Relaxed crystal structures

Ba2LaNi3O7 (Pmmm), relaxed in r2SCAN:
{"group": "Pmmm", "cell": {"a": 3.915, "b": 3.985, "c": 11.423}, "sites": [["Ba", "2q", 0, 0, 0.3231], ["La", "1a", 0, 0, 0], ["Ni", "1h", 0.5, 0.5, 0.5], ["Ni", "2t", 0.5, 0.5, 0.1668], ["O", "1d", 0.5, 0, 0.5], ["O", "2r", 0, 0.5, 0.1368], ["O", "2s", 0.5, 0, 0.1366], ["O", "2t", 0.5, 0.5, 0.3407]]}

Ba2LaMn3O7 (Pmmm), relaxed in r2SCAN:
{"group": "Pmmm", "cell": {"a": 3.982, "b": 4.004, "c": 11.611}, "sites": [["Ba", "2q", 0, 0, 0.3253], ["La", "1a", 0, 0, 0], ["Mn", "1h", 0.5, 0.5, 0.5], ["Mn", "2t", 0.5, 0.5, 0.1616], ["O", "1d", 0.5, 0, 0.5], ["O", "2r", 0, 0.5, 0.1346], ["O", "2s", 0.5, 0, 0.1337], ["O", "2t", 0.5, 0.5, 0.3372]]}

Ba2YNi3O7 (Pmmm), relaxed in r2SCAN:
{"group": "Pmmm", "cell": {"a": 3.877, "b": 3.826, "c": 11.353}, "sites": [["Ba", "2q", 0, 0, 0.321], ["Y", "1a", 0, 0, 0], ["Ni", "1h", 0.5, 0.5, 0.5], ["Ni", "2t", 0.5, 0.5, 0.1579], ["O", "1d", 0.5, 0, 0.5], ["O", "2r", 0, 0.5, 0.1258], ["O", "2s", 0.5, 0, 0.1235], ["O", "2t", 0.5, 0.5, 0.3339]]}

Ba2YMn3O7 (Pmmm), relaxed in r2SCAN:
{"group": "Pmmm", "cell": {"a": 3.917, "b": 3.95, "c": 11.461}, "sites": [["Ba", "2q", 0, 0, 0.3241], ["Y", "1a", 0, 0, 0], ["Mn", "1h", 0.5, 0.5, 0.5], ["Mn", "2t", 0.5, 0.5, 0.1525], ["O", "1d", 0.5, 0, 0.5], ["O", "2r", 0, 0.5, 0.1228], ["O", "2s", 0.5, 0, 0.1227], ["O", "2t", 0.5, 0.5, 0.3326]]}

Sr2EuCu3O7 (Pmmm), relaxed in r2SCAN:
{"group": "Pmmm", "cell": {"a": 3.723, "b": 3.852, "c": 11.411}, "sites": [["Sr", "2q", 0, 0, 0.3198], ["Eu", "1a", 0, 0, 0], ["Cu", "1h", 0.5, 0.5, 0.5], ["Cu", "2t", 0.5, 0.5, 0.1532], ["O", "1d", 0.5, 0, 0.5], ["O", "2r", 0, 0.5, 0.1294], ["O", "2s", 0.5, 0, 0.1342], ["O", "2t", 0.5, 0.5, 0.3391]]}

Ba2YMn3O7 (Pmmm), relaxed in PBEsol:
{"group": "Pmmm", "cell": {"a": 3.95, "b": 3.826, "c": 11.207}, "sites": [["Ba", "2q", 0, 0, 0.3249], ["Y", "1a", 0, 0, 0], ["Mn", "1h", 0.5, 0.5, 0.5], ["Mn", "2t", 0.5, 0.5, 0.1515], ["O", "1d", 0.5, 0, 0.5], ["O", "2r", 0, 0.5, 0.1277], ["O", "2s", 0.5, 0, 0.1227], ["O", "2t", 0.5, 0.5, 0.332]]}
